Relaxed surfaces of Li2ZnSiS4 (I-42m)

Miller indices refer to the conventional cell with roughly a = 5.4 Å, c = 10.8 Å. A slab's termination, or an adsorbate's site, needn't be the most stable one. Unless it was free, the lattice is the bulk crystal's, which may come from another functional.

A (001) slab (6 Li, 12 S, 3 Si and 3 Zn atoms), relaxed in r2SCAN+rVV10:
24
Lattice="5.1907 0 0 0 5.1907 0 0 0 30.839" pbc="T T F"
Li 0 2.595 7.524
S 1.505 1.289 8.514
S 3.685 3.902 8.514
Zn 0 0 9.825
Si 2.595 2.595 9.809
S 3.813 1.41 11.11
S 1.377 3.781 11.11
Li 2.595 0 12.603
Li 0 2.595 12.634
S 1.206 1.201 14.128
S 3.985 3.989 14.128
Si 0 0 15.419
Zn 2.595 2.595 15.419
S 3.985 1.201 16.711
S 1.206 3.989 16.711
Li 2.595 0 18.236
Li 0 2.595 18.205
S 1.377 1.41 19.729
S 3.813 3.781 19.729
Zn 0 0 21.014
Si 2.595 2.595 21.03
S 3.685 1.289 22.325
S 1.505 3.902 22.325
Li 0 2.595 23.315

A (103) slab (8 Li, 16 S, 4 Si and 4 Zn atoms), relaxed in r2SCAN+rVV10 with the first 12 atoms held:
32
Lattice="5.1907 0 0 -2.5953 9.5866 0 0 0 25.7626" pbc="T T F"
S 1.202 4.992 10.751
Li 0 7.002 11.162
S 1.393 8.858 11.684
Zn 2.595 1.155 11.919
S 3.988 3.039 12.154
Li 2.595 4.895 12.676
S -1.393 6.905 13.087
Si 2.595 8.634 13.433
S 1.202 0.776 13.78
Li 0 2.787 14.19
S 1.393 4.642 14.712
Zn 0 6.526 14.947
S 1.276 5.793 7.037
S 1.115 9.27 7.548
Si 0.38 7.41 7.864
Li 2.613 1.681 8.216
S 4.096 3.491 8.57
Zn 2.632 5.237 8.889
S -1.262 7.258 9.141
Li 2.532 9.208 9.556
S 1.202 1.542 10.071
Si -0.022 3.272 10.383
S 1.355 8.411 15.159
Li 2.476 0.612 15.895
S 3.813 2.695 16.138
Si 2.617 4.445 16.447
S -1.4 6.199 16.803
Li 2.597 8.297 17.146
Zn 0.434 2.192 17.543
S 1.373 0.3 17.949
S 1.601 4.123 18.295
Li -0.446 5.155 18.605

A (107) slab (14 Li, 28 S, 7 Si and 7 Zn atoms), relaxed in r2SCAN+rVV10 with the first 25 atoms held:
56
Lattice="5.1907 0 0 -2.5953 19.0087 0 0 0 27.0417" pbc="T T F"
Si 2.595 15.693 11.23
S 3.988 0.876 11.289
Li 0 4.949 11.612
S 3.798 9.204 11.878
Zn 0 13.213 11.994
S -1.393 17.222 12.109
Li 2.595 2.468 12.375
S 1.393 6.541 12.698
Si 2.595 10.733 12.757
S 1.393 14.924 12.817
Li 2.595 18.997 13.139
S 3.798 4.243 13.405
Zn 0 8.252 13.521
S -1.393 12.261 13.637
Li 0 16.516 13.903
S 1.393 1.58 14.225
Si 2.595 5.772 14.284
S 1.393 9.963 14.344
Li 2.595 14.036 14.666
S 1.202 18.291 14.932
Zn 0 3.291 15.048
S 3.798 7.3 15.164
Li 0 11.555 15.43
Si 2.595 0.811 15.812
S -1.202 15.628 15.752
S 1.323 5.127 7.316
Li 2.82 0.756 7.539
S 4.186 2.482 8.047
Si 0.411 6.393 8.608
S 1.13 0.01 8.839
Zn 2.665 3.987 8.906
S 1.141 8.263 8.889
Li 0.424 14.552 9.236
S 1.478 16.513 9.609
Si 0.039 1.62 9.706
S 3.958 5.845 9.766
Li 0.072 9.899 10.235
S -1.5 14.075 10.353
Zn 0.006 18.127 10.47
S 1.24 3.172 10.583
Li 2.542 7.546 10.791
S 1.449 11.54 11.146
S 1.507 4.941 15.923
Li 2.683 9.251 16.156
S 1.292 13.386 16.528
Zn 2.68 17.355 16.553
S 3.758 2.376 16.693
Li -0.434 5.901 16.692
S -1.073 10.531 17.316
Si 0.09 14.986 17.332
S -1.084 19.006 17.463
Zn 3.195 12.451 17.615
Li 4.572 0.732 18.067
S 1.246 16.532 18.229
S -0.908 14.055 18.983
Li 2.09 14.719 19.362
